Relaxed structures: Fe(110) on Al2O3(01−12) (corundum structure)

The metal film is strained to fit the substrate, and the learned potential PET-MAD placed it. DFT then relaxed the substrate's upper half and the film's two nearest planes, with the rest of the film rigid.

The strained film alone (48 Fe atoms), relaxed in r2SCAN+rVV10:
48
Lattice="0 5.1205 0 -14.2563 0 0 0 0 27.4733" pbc="T T F"
Fe -8.261 1.834 16.473
Fe -8.244 4.399 16.464
Fe -1.115 0.643 16.648
Fe -5.858 1.301 16.629
Fe -13.007 1.505 16.65
Fe -3.476 2.284 16.644
Fe -10.633 2.509 16.629
Fe -1.126 3.203 16.645
Fe -5.841 3.863 16.628
Fe -13.006 4.065 16.65
Fe -3.459 4.838 16.641
Fe -10.626 5.068 16.631
Fe -9.43 1.363 18.529
Fe -7.071 2.451 18.511
Fe -9.428 3.919 18.523
Fe -7.073 5.01 18.511
Fe -11.833 0.638 18.567
Fe -4.663 0.604 18.563
Fe -2.304 1.469 18.575
Fe -14.192 2.332 18.569
Fe -11.832 3.2 18.57
Fe -4.663 3.164 18.571
Fe -2.303 4.03 18.576
Fe -14.193 4.891 18.57
Fe -8.25 0.619 20.544
Fe -1.122 0.619 20.544
Fe -13.002 1.472 20.544
Fe -5.874 1.472 20.544
Fe -10.626 2.326 20.544
Fe -3.498 2.326 20.544
Fe -8.25 3.179 20.544
Fe -1.122 3.179 20.544
Fe -13.002 4.033 20.544
Fe -5.874 4.033 20.544
Fe -10.626 4.886 20.544
Fe -3.498 4.886 20.544
Fe -11.814 0.619 22.562
Fe -4.686 0.619 22.562
Fe -9.438 1.472 22.562
Fe -2.31 1.472 22.562
Fe -14.19 2.326 22.562
Fe -7.062 2.326 22.562
Fe -11.814 3.179 22.562
Fe -4.686 3.179 22.562
Fe -9.438 4.033 22.562
Fe -2.31 4.033 22.562
Fe -14.19 4.886 22.562
Fe -7.062 4.886 22.562

The substrate's slab alone (36 Al and 54 O atoms), relaxed in r2SCAN+rVV10:
90
Lattice="0 5.1205 0 -14.2563 0 0 0 0 27.4733" pbc="T T F"
O -13.491 1.453 5.5
O -8.739 1.453 5.5
O -3.987 1.453 5.5
O -12.646 4.013 5.5
O -7.894 4.013 5.5
O -3.142 4.013 5.5
Al -12.015 0.559 5.905
Al -7.263 0.559 5.905
Al -2.511 0.559 5.905
Al -14.122 3.12 5.905
Al -9.37 3.12 5.905
Al -4.618 3.12 5.905
O -10.951 2.035 6.42
O -6.199 2.035 6.42
O -1.447 2.035 6.42
O -10.434 4.595 6.42
O -5.682 4.595 6.42
O -0.93 4.595 6.42
Al -9.52 0.916 7.186
Al -4.768 0.916 7.186
Al -0.016 0.916 7.186
Al -11.865 3.477 7.186
Al -7.113 3.477 7.186
Al -2.361 3.477 7.186
O -12.614 0.176 7.635
O -7.862 0.176 7.635
O -3.11 0.176 7.635
O -13.524 2.736 7.635
O -8.771 2.736 7.635
O -4.019 2.736 7.635
O -10.242 1.002 8.912
O -5.49 1.002 8.912
O -0.738 1.002 8.912
O -11.143 3.562 8.912
O -6.391 3.562 8.912
O -1.639 3.562 8.912
Al -11.883 0.23 9.304
Al -7.13 0.23 9.304
Al -2.378 0.23 9.304
Al -14.255 2.791 9.304
Al -9.502 2.791 9.304
Al -4.75 2.791 9.304
O -12.8 1.672 9.998
O -8.048 1.672 9.998
O -3.296 1.672 9.998
O -13.336 4.233 9.999
O -8.584 4.233 9.999
O -3.832 4.233 9.999
Al -14.255 0.554 10.691
Al -9.502 0.554 10.691
Al -4.75 0.554 10.691
Al -11.882 3.115 10.691
Al -7.13 3.115 10.691
Al -2.378 3.115 10.691
O -10.242 2.343 11.082
O -5.49 2.343 11.082
O -0.738 2.343 11.082
O -11.143 4.903 11.082
O -6.391 4.903 11.082
O -1.639 4.903 11.082
O -13.524 0.609 12.359
O -8.772 0.609 12.359
O -4.02 0.609 12.359
O -12.613 3.169 12.359
O -7.861 3.169 12.359
O -3.109 3.169 12.359
Al -9.52 2.429 12.808
Al -4.768 2.429 12.808
Al -0.016 2.429 12.808
Al -11.865 4.989 12.808
Al -7.113 4.989 12.808
Al -2.361 4.989 12.808
O -10.951 1.31 13.573
O -6.199 1.31 13.573
O -1.447 1.31 13.573
O -10.434 3.87 13.573
O -5.682 3.87 13.573
O -0.93 3.87 13.573
Al -14.122 0.226 14.088
Al -9.37 0.226 14.088
Al -4.618 0.226 14.088
Al -12.015 2.786 14.088
Al -7.263 2.786 14.088
Al -2.511 2.786 14.088
O -13.491 1.893 14.493
O -8.739 1.893 14.493
O -3.987 1.893 14.493
O -12.646 4.453 14.493
O -7.894 4.453 14.493
O -3.142 4.453 14.493

The strained film alone (48 Fe atoms), relaxed in r2SCAN+rVV10:
48
Lattice="0 5.1205 0 -14.2563 0 0 0 0 27.4733" pbc="T T F"
Fe -13.105 0.766 16.88
Fe -5.977 0.766 16.88
Fe -10.729 1.62 16.88
Fe -3.601 1.62 16.88
Fe -8.353 2.473 16.88
Fe -1.225 2.473 16.88
Fe -13.105 3.327 16.88
Fe -5.977 3.327 16.88
Fe -10.729 4.18 16.88
Fe -3.601 4.18 16.88
Fe -8.353 5.034 16.88
Fe -1.225 5.034 16.88
Fe -9.538 0.771 18.801
Fe -2.41 0.771 18.801
Fe -7.162 1.624 18.801
Fe -0.034 1.624 18.801
Fe -11.914 2.478 18.801
Fe -4.786 2.478 18.801
Fe -9.538 3.331 18.801
Fe -2.41 3.331 18.801
Fe -7.162 4.184 18.801
Fe -0.034 4.184 18.801
Fe -11.914 5.038 18.801
Fe -4.786 5.038 18.801
Fe -13.107 0.764 20.781
Fe -5.979 0.764 20.781
Fe -10.731 1.617 20.781
Fe -3.603 1.617 20.781
Fe -8.355 2.471 20.781
Fe -1.227 2.471 20.781
Fe -13.107 3.324 20.781
Fe -5.979 3.324 20.781
Fe -10.731 4.178 20.781
Fe -3.603 4.178 20.781
Fe -8.355 5.031 20.781
Fe -1.227 5.031 20.781
Fe -9.543 0.764 22.8
Fe -2.415 0.764 22.8
Fe -7.167 1.617 22.8
Fe -0.039 1.617 22.8
Fe -11.919 2.471 22.8
Fe -4.791 2.471 22.8
Fe -9.543 3.324 22.8
Fe -2.415 3.324 22.8
Fe -7.167 4.178 22.8
Fe -0.039 4.178 22.8
Fe -11.919 5.031 22.8
Fe -4.791 5.031 22.8
